Relaxed structures from a DFT study of SiH4 adsorbed on bare Cu(100)

They can include metastable forms and reference structures, such as a clean host or a free molecule. Learned potentials proposed many of the starting structures, and made any amorphous part.

A slab (Cu64H4Si), relaxed in r2SCAN+rVV10 with the first 32 atoms held:
69
Lattice="10.07 0 0 0 10.07 0 0 0 22" pbc="T T F"
Cu 1.259 1.259 5
Cu 3.776 1.259 5
Cu 6.294 1.259 5
Cu 8.811 1.259 5
Cu 1.259 3.776 5
Cu 3.776 3.776 5
Cu 6.294 3.776 5
Cu 8.811 3.776 5
Cu 1.259 6.294 5
Cu 3.776 6.294 5
Cu 6.294 6.294 5
Cu 8.811 6.294 5
Cu 1.259 8.811 5
Cu 3.776 8.811 5
Cu 6.294 8.811 5
Cu 8.811 8.811 5
Cu 0 0 6.78
Cu 2.518 0 6.78
Cu 5.035 0 6.78
Cu 7.553 0 6.78
Cu 0 2.518 6.78
Cu 2.518 2.518 6.78
Cu 5.035 2.518 6.78
Cu 7.553 2.518 6.78
Cu 0 5.035 6.78
Cu 2.518 5.035 6.78
Cu 5.035 5.035 6.78
Cu 7.553 5.035 6.78
Cu 0 7.553 6.78
Cu 2.518 7.553 6.78
Cu 5.035 7.553 6.78
Cu 7.553 7.553 6.78
Cu 1.259 1.256 8.566
Cu 3.786 1.269 8.582
Cu 6.285 1.269 8.582
Cu 8.812 1.256 8.566
Cu 1.26 3.776 8.56
Cu 3.798 3.776 8.602
Cu 6.273 3.776 8.601
Cu 8.81 3.776 8.56
Cu 1.259 6.297 8.566
Cu 3.786 6.284 8.582
Cu 6.285 6.284 8.582
Cu 8.812 6.297 8.566
Cu 1.256 8.812 8.568
Cu 3.777 8.812 8.572
Cu 6.293 8.812 8.572
Cu 8.814 8.812 8.569
Cu 0 0.002 10.303
Cu 2.517 0.001 10.294
Cu 7.553 0.001 10.294
Cu 0 2.521 10.297
Cu 2.484 2.52 10.297
Cu 7.587 2.52 10.297
Cu 0 5.032 10.297
Cu 2.484 5.033 10.297
Cu 7.587 5.033 10.297
Cu 0 7.551 10.303
Cu 2.517 7.552 10.294
Cu 5.035 7.561 10.318
Cu 7.553 7.552 10.294
Cu 5.035 10.062 10.318
Cu 5.035 2.498 10.417
Cu 5.035 5.055 10.418
H 5.032 2.146 11.985
H 5.032 5.406 11.986
Si 5.032 3.776 12.395
H 3.82 3.775 13.254
H 6.243 3.775 13.255

A slab (Cu64H4Si), relaxed in r2SCAN+rVV10 with the first 32 atoms held:
69
Lattice="10.07 0 0 0 10.07 0 0 0 22" pbc="T T F"
Cu 1.259 1.259 5
Cu 3.776 1.259 5
Cu 6.294 1.259 5
Cu 8.811 1.259 5
Cu 1.259 3.776 5
Cu 3.776 3.776 5
Cu 6.294 3.776 5
Cu 8.811 3.776 5
Cu 1.259 6.294 5
Cu 3.776 6.294 5
Cu 6.294 6.294 5
Cu 8.811 6.294 5
Cu 1.259 8.811 5
Cu 3.776 8.811 5
Cu 6.294 8.811 5
Cu 8.811 8.811 5
Cu 0 0 6.78
Cu 2.518 0 6.78
Cu 5.035 0 6.78
Cu 7.553 0 6.78
Cu 0 2.518 6.78
Cu 2.518 2.518 6.78
Cu 5.035 2.518 6.78
Cu 7.553 2.518 6.78
Cu 0 5.035 6.78
Cu 2.518 5.035 6.78
Cu 5.035 5.035 6.78
Cu 7.553 5.035 6.78
Cu 0 7.553 6.78
Cu 2.518 7.553 6.78
Cu 5.035 7.553 6.78
Cu 7.553 7.553 6.78
Cu 1.259 1.256 8.566
Cu 3.786 1.269 8.582
Cu 6.285 1.269 8.581
Cu 8.812 1.256 8.566
Cu 1.26 3.776 8.56
Cu 3.798 3.776 8.602
Cu 6.273 3.776 8.601
Cu 8.81 3.776 8.56
Cu 1.259 6.297 8.566
Cu 3.786 6.284 8.582
Cu 6.285 6.284 8.581
Cu 8.812 6.297 8.566
Cu 1.256 8.812 8.568
Cu 3.777 8.812 8.572
Cu 6.293 8.812 8.572
Cu 8.814 8.812 8.569
Cu 0 0.002 10.303
Cu 2.517 0 10.294
Cu 7.553 0.001 10.293
Cu 0 2.521 10.297
Cu 2.484 2.52 10.297
Cu 7.587 2.52 10.297
Cu 0 5.032 10.297
Cu 2.484 5.033 10.297
Cu 7.587 5.033 10.297
Cu 0 7.551 10.303
Cu 2.517 7.552 10.294
Cu 5.035 7.561 10.318
Cu 7.553 7.553 10.293
Cu 5.035 10.062 10.318
Cu 5.035 2.498 10.417
Cu 5.035 5.055 10.418
H 5.037 2.146 11.986
H 5.039 5.407 11.986
Si 5.039 3.776 12.394
H 3.829 3.777 13.256
H 6.251 3.776 13.252

A slab (Cu64H4Si), relaxed in rev-vdW-DF2 with the first 32 atoms held:
69
Lattice="10.204 0 0 0 10.204 0 0 0 22.2926" pbc="T T F"
Cu 1.276 1.276 5.067
Cu 3.826 1.276 5.067
Cu 6.378 1.276 5.067
Cu 8.928 1.276 5.067
Cu 1.276 3.826 5.067
Cu 3.826 3.826 5.067
Cu 6.378 3.826 5.067
Cu 8.928 3.826 5.067
Cu 1.276 6.378 5.067
Cu 3.826 6.378 5.067
Cu 6.378 6.378 5.067
Cu 8.928 6.378 5.067
Cu 1.276 8.928 5.067
Cu 3.826 8.928 5.067
Cu 6.378 8.928 5.067
Cu 8.928 8.928 5.067
Cu 0 0 6.87
Cu 2.551 0 6.87
Cu 5.102 0 6.87
Cu 7.653 0 6.87
Cu 0 2.551 6.87
Cu 2.551 2.551 6.87
Cu 5.102 2.551 6.87
Cu 7.653 2.551 6.87
Cu 0 5.102 6.87
Cu 2.551 5.102 6.87
Cu 5.102 5.102 6.87
Cu 7.653 5.102 6.87
Cu 0 7.653 6.87
Cu 2.551 7.653 6.87
Cu 5.102 7.653 6.87
Cu 7.653 7.653 6.87
Cu 1.275 1.271 8.674
Cu 3.837 1.287 8.694
Cu 6.367 1.287 8.693
Cu 8.93 1.271 8.674
Cu 1.275 3.827 8.668
Cu 3.849 3.827 8.712
Cu 6.356 3.827 8.712
Cu 8.929 3.827 8.668
Cu 1.275 6.382 8.674
Cu 3.837 6.366 8.694
Cu 6.367 6.366 8.693
Cu 8.93 6.382 8.674
Cu 1.273 8.929 8.679
Cu 3.826 8.929 8.679
Cu 6.379 8.929 8.679
Cu 8.932 8.929 8.679
Cu 0 0.002 10.438
Cu 2.551 0.002 10.428
Cu 7.653 0.002 10.428
Cu 0 2.554 10.432
Cu 2.516 2.554 10.426
Cu 7.689 2.554 10.426
Cu 0 5.1 10.432
Cu 2.515 5.1 10.426
Cu 7.689 5.1 10.426
Cu 0 7.652 10.438
Cu 2.551 7.652 10.428
Cu 5.102 7.664 10.446
Cu 7.653 7.651 10.428
Cu 5.102 10.194 10.446
Cu 5.102 2.534 10.547
Cu 5.102 5.119 10.547
H 5.103 2.232 12.15
H 5.102 5.42 12.149
Si 5.102 3.826 12.595
H 3.879 3.826 13.45
H 6.325 3.827 13.451

A slab (Cu64H4Si), relaxed in vdW-DF2 with the first 32 atoms held:
69
Lattice="10.6168 0 0 0 10.6168 0 0 0 23.1946" pbc="T T F"
Cu 1.327 1.327 5.271
Cu 3.981 1.327 5.271
Cu 6.636 1.327 5.271
Cu 9.289 1.327 5.271
Cu 1.327 3.981 5.271
Cu 3.981 3.981 5.271
Cu 6.636 3.981 5.271
Cu 9.289 3.981 5.271
Cu 1.327 6.636 5.271
Cu 3.981 6.636 5.271
Cu 6.636 6.636 5.271
Cu 9.289 6.636 5.271
Cu 1.327 9.289 5.271
Cu 3.981 9.289 5.271
Cu 6.636 9.289 5.271
Cu 9.289 9.289 5.271
Cu 0 0 7.148
Cu 2.655 0 7.148
Cu 5.308 0 7.148
Cu 7.963 0 7.148
Cu 0 2.655 7.148
Cu 2.655 2.655 7.148
Cu 5.308 2.655 7.148
Cu 7.963 2.655 7.148
Cu 0 5.308 7.148
Cu 2.655 5.308 7.148
Cu 5.308 5.308 7.148
Cu 7.963 5.308 7.148
Cu 0 7.963 7.148
Cu 2.655 7.963 7.148
Cu 5.308 7.963 7.148
Cu 7.963 7.963 7.148
Cu 1.327 1.326 9.033
Cu 3.981 1.326 9.033
Cu 6.636 1.326 9.033
Cu 9.291 1.326 9.033
Cu 1.327 3.982 9.033
Cu 3.982 3.982 9.036
Cu 6.634 3.982 9.036
Cu 9.292 3.982 9.032
Cu 1.327 6.637 9.033
Cu 3.981 6.637 9.033
Cu 6.636 6.637 9.033
Cu 9.291 6.637 9.033
Cu 1.327 9.29 9.034
Cu 3.981 9.29 9.033
Cu 6.636 9.29 9.033
Cu 9.29 9.29 9.034
Cu 7.967 2.654 10.849
Cu 7.967 5.309 10.849
Cu 0 0 10.856
Cu 2.655 0 10.855
Cu 7.963 0 10.855
Cu 5.308 2.649 10.852
Cu 0.001 2.654 10.856
Cu 2.652 2.654 10.854
Cu 0 5.309 10.856
Cu 2.652 5.309 10.853
Cu 5.307 5.315 10.852
Cu 0 7.963 10.856
Cu 2.654 7.963 10.855
Cu 5.309 7.966 10.854
Cu 7.963 7.963 10.855
Cu 5.309 10.615 10.855
H 5.466 2.815 13.898
H 5.412 5.225 13.853
H 7.505 4.073 14.2
Si 6.052 4.045 14.481
H 5.82 4.067 15.942

A slab (Cu64H4Si), relaxed in RPBE with the first 32 atoms held:
69
Lattice="10.3882 0 0 0 10.3882 0 0 0 22.6952" pbc="T T F"
Cu 1.299 1.299 5.158
Cu 3.895 1.299 5.158
Cu 6.493 1.299 5.158
Cu 9.089 1.299 5.158
Cu 1.299 3.895 5.158
Cu 3.895 3.895 5.158
Cu 6.493 3.895 5.158
Cu 9.089 3.895 5.158
Cu 1.299 6.493 5.158
Cu 3.895 6.493 5.158
Cu 6.493 6.493 5.158
Cu 9.089 6.493 5.158
Cu 1.299 9.089 5.158
Cu 3.895 9.089 5.158
Cu 6.493 9.089 5.158
Cu 9.089 9.089 5.158
Cu 0 0 6.994
Cu 2.598 0 6.994
Cu 5.194 0 6.994
Cu 7.792 0 6.994
Cu 0 2.598 6.994
Cu 2.598 2.598 6.994
Cu 5.194 2.598 6.994
Cu 7.792 2.598 6.994
Cu 0 5.194 6.994
Cu 2.598 5.194 6.994
Cu 5.194 5.194 6.994
Cu 7.792 5.194 6.994
Cu 0 7.792 6.994
Cu 2.598 7.792 6.994
Cu 5.194 7.792 6.994
Cu 7.792 7.792 6.994
Cu 1.298 1.294 8.828
Cu 9.091 1.294 8.828
Cu 1.299 3.896 8.821
Cu 9.09 3.896 8.821
Cu 1.298 6.498 8.828
Cu 9.091 6.498 8.828
Cu 1.296 9.09 8.834
Cu 3.895 9.09 8.833
Cu 6.494 9.09 8.833
Cu 9.093 9.09 8.834
Cu 3.91 1.314 8.853
Cu 6.479 1.315 8.853
Cu 3.923 3.896 8.874
Cu 6.466 3.896 8.873
Cu 3.91 6.477 8.853
Cu 6.479 6.477 8.853
Cu 0 0.002 10.613
Cu 2.597 0.002 10.602
Cu 7.791 0.001 10.602
Cu 0 2.6 10.603
Cu 2.559 2.599 10.599
Cu 7.829 2.599 10.6
Cu 0 5.192 10.603
Cu 2.559 5.192 10.6
Cu 7.829 5.192 10.6
Cu 0 7.79 10.613
Cu 2.597 7.79 10.602
Cu 5.194 7.801 10.62
Cu 7.791 7.79 10.602
Cu 5.194 10.379 10.62
Cu 5.194 2.587 10.755
Cu 5.194 5.205 10.755
H 5.194 2.303 12.38
H 5.194 5.488 12.38
Si 5.193 3.896 12.824
H 3.974 3.895 13.691
H 6.411 3.896 13.693

A slab (Cu64H4Si), relaxed in rev-vdW-DF2 with the first 32 atoms held:
69
Lattice="10.204 0 0 0 10.204 0 0 0 22.2926" pbc="T T F"
Cu 1.276 1.276 5.067
Cu 3.826 1.276 5.067
Cu 6.378 1.276 5.067
Cu 8.928 1.276 5.067
Cu 1.276 3.826 5.067
Cu 3.826 3.826 5.067
Cu 6.378 3.826 5.067
Cu 8.928 3.826 5.067
Cu 1.276 6.378 5.067
Cu 3.826 6.378 5.067
Cu 6.378 6.378 5.067
Cu 8.928 6.378 5.067
Cu 1.276 8.928 5.067
Cu 3.826 8.928 5.067
Cu 6.378 8.928 5.067
Cu 8.928 8.928 5.067
Cu 0 0 6.87
Cu 2.551 0 6.87
Cu 5.102 0 6.87
Cu 7.653 0 6.87
Cu 0 2.551 6.87
Cu 2.551 2.551 6.87
Cu 5.102 2.551 6.87
Cu 7.653 2.551 6.87
Cu 0 5.102 6.87
Cu 2.551 5.102 6.87
Cu 5.102 5.102 6.87
Cu 7.653 5.102 6.87
Cu 0 7.653 6.87
Cu 2.551 7.653 6.87
Cu 5.102 7.653 6.87
Cu 7.653 7.653 6.87
Cu 1.294 1.29 8.694
Cu 3.822 1.281 8.674
Cu 6.374 1.28 8.686
Cu 8.934 1.27 8.677
Cu 1.292 3.824 8.701
Cu 3.809 3.844 8.718
Cu 6.372 3.831 8.674
Cu 8.935 3.821 8.674
Cu 1.281 6.372 8.681
Cu 3.83 6.361 8.701
Cu 6.364 6.36 8.694
Cu 8.922 6.387 8.664
Cu 1.266 8.935 8.664
Cu 3.832 8.923 8.674
Cu 6.383 8.924 8.677
Cu 8.927 8.931 8.686
Cu 7.651 0.002 10.443
Cu 0.003 2.544 10.445
Cu 7.663 2.553 10.427
Cu 7.679 5.105 10.434
Cu 10.162 5.109 10.429
Cu 0.004 7.649 10.427
Cu 2.544 7.696 10.429
Cu 5.11 7.65 10.445
Cu 7.658 7.654 10.438
Cu 0 10.199 10.438
Cu 2.549 10.178 10.434
Cu 5.101 10.194 10.427
Cu 2.561 2.477 10.541
Cu 5.12 2.533 10.479
Cu 5.176 5.092 10.541
Cu 2.454 5.199 10.522
H 2.469 2.644 12.121
Si 3.793 3.861 12.09
H 5.01 5.186 12.12
H 2.657 4.997 12.194
H 4.068 3.587 13.533

A slab (Cu64H4Si), relaxed in vdW-DF2 with the first 32 atoms held:
69
Lattice="10.6168 0 0 0 10.6168 0 0 0 23.1946" pbc="T T F"
Cu 1.327 1.327 5.271
Cu 3.981 1.327 5.271
Cu 6.636 1.327 5.271
Cu 9.289 1.327 5.271
Cu 1.327 3.981 5.271
Cu 3.981 3.981 5.271
Cu 6.636 3.981 5.271
Cu 9.289 3.981 5.271
Cu 1.327 6.636 5.271
Cu 3.981 6.636 5.271
Cu 6.636 6.636 5.271
Cu 9.289 6.636 5.271
Cu 1.327 9.289 5.271
Cu 3.981 9.289 5.271
Cu 6.636 9.289 5.271
Cu 9.289 9.289 5.271
Cu 0 0 7.148
Cu 2.655 0 7.148
Cu 5.308 0 7.148
Cu 7.963 0 7.148
Cu 0 2.655 7.148
Cu 2.655 2.655 7.148
Cu 5.308 2.655 7.148
Cu 7.963 2.655 7.148
Cu 0 5.308 7.148
Cu 2.655 5.308 7.148
Cu 5.308 5.308 7.148
Cu 7.963 5.308 7.148
Cu 0 7.963 7.148
Cu 2.655 7.963 7.148
Cu 5.308 7.963 7.148
Cu 7.963 7.963 7.148
Cu 3.971 1.342 9.026
Cu 6.624 1.339 9.037
Cu 9.292 1.316 9.021
Cu 6.621 3.993 9.026
Cu 9.297 3.973 9.013
Cu 1.336 6.627 9.025
Cu 9.285 6.651 9.004
Cu 1.312 9.295 9.004
Cu 3.99 9.283 9.013
Cu 6.647 9.288 9.021
Cu 9.288 9.292 9.034
Cu 1.351 1.345 9.052
Cu 1.359 3.97 9.068
Cu 3.96 4.003 9.073
Cu 3.993 6.604 9.068
Cu 6.618 6.613 9.052
Cu 10.603 2.643 10.848
Cu 7.968 2.654 10.833
Cu 8.018 5.313 10.838
Cu 10.571 5.316 10.835
Cu 0.004 7.959 10.837
Cu 2.647 8.009 10.835
Cu 5.32 7.977 10.848
Cu 7.97 7.966 10.848
Cu 2.65 10.562 10.838
Cu 5.309 10.612 10.833
Cu 10.614 10.609 10.848
Cu 7.962 0.001 10.856
Cu 5.315 2.648 10.905
Cu 2.525 5.438 10.929
Cu 2.643 2.526 10.984
Cu 5.438 5.32 10.984
H 2.717 2.776 12.591
Si 4.002 3.961 12.606
H 2.897 5.066 12.643
H 5.188 5.248 12.59
H 4.319 3.645 14.02

A slab (Cu64H4Si), relaxed in RPBE with the first 32 atoms held:
69
Lattice="10.3882 0 0 0 10.3882 0 0 0 22.6952" pbc="T T F"
Cu 1.299 1.299 5.158
Cu 3.895 1.299 5.158
Cu 6.493 1.299 5.158
Cu 9.089 1.299 5.158
Cu 1.299 3.895 5.158
Cu 3.895 3.895 5.158
Cu 6.493 3.895 5.158
Cu 9.089 3.895 5.158
Cu 1.299 6.493 5.158
Cu 3.895 6.493 5.158
Cu 6.493 6.493 5.158
Cu 9.089 6.493 5.158
Cu 1.299 9.089 5.158
Cu 3.895 9.089 5.158
Cu 6.493 9.089 5.158
Cu 9.089 9.089 5.158
Cu 0 0 6.994
Cu 2.598 0 6.994
Cu 5.194 0 6.994
Cu 7.792 0 6.994
Cu 0 2.598 6.994
Cu 2.598 2.598 6.994
Cu 5.194 2.598 6.994
Cu 7.792 2.598 6.994
Cu 0 5.194 6.994
Cu 2.598 5.194 6.994
Cu 5.194 5.194 6.994
Cu 7.792 5.194 6.994
Cu 0 7.792 6.994
Cu 2.598 7.792 6.994
Cu 5.194 7.792 6.994
Cu 7.792 7.792 6.994
Cu 3.89 1.308 8.832
Cu 6.487 1.305 8.843
Cu 9.096 1.293 8.832
Cu 6.484 3.901 8.832
Cu 9.096 3.89 8.828
Cu 1.307 6.484 8.84
Cu 9.083 6.503 8.819
Cu 1.289 9.097 8.819
Cu 3.902 9.084 8.828
Cu 6.499 9.084 8.832
Cu 9.088 9.092 8.841
Cu 1.321 1.318 8.855
Cu 1.319 3.893 8.861
Cu 3.877 3.915 8.876
Cu 3.899 6.472 8.861
Cu 6.474 6.471 8.855
Cu 7.79 0.002 10.618
Cu 0.004 2.59 10.62
Cu 7.801 2.598 10.601
Cu 7.817 5.197 10.609
Cu 10.344 5.203 10.602
Cu 0.004 7.787 10.603
Cu 2.589 7.836 10.602
Cu 5.202 7.788 10.62
Cu 7.796 7.792 10.614
Cu 0 10.384 10.614
Cu 2.594 10.363 10.609
Cu 5.193 10.379 10.601
Cu 2.614 2.525 10.744
Cu 5.207 2.585 10.665
Cu 5.267 5.178 10.743
Cu 2.501 5.29 10.716
H 2.55 2.713 12.336
Si 3.857 3.935 12.296
H 5.078 5.243 12.335
H 2.722 5.069 12.409
H 4.138 3.654 13.741
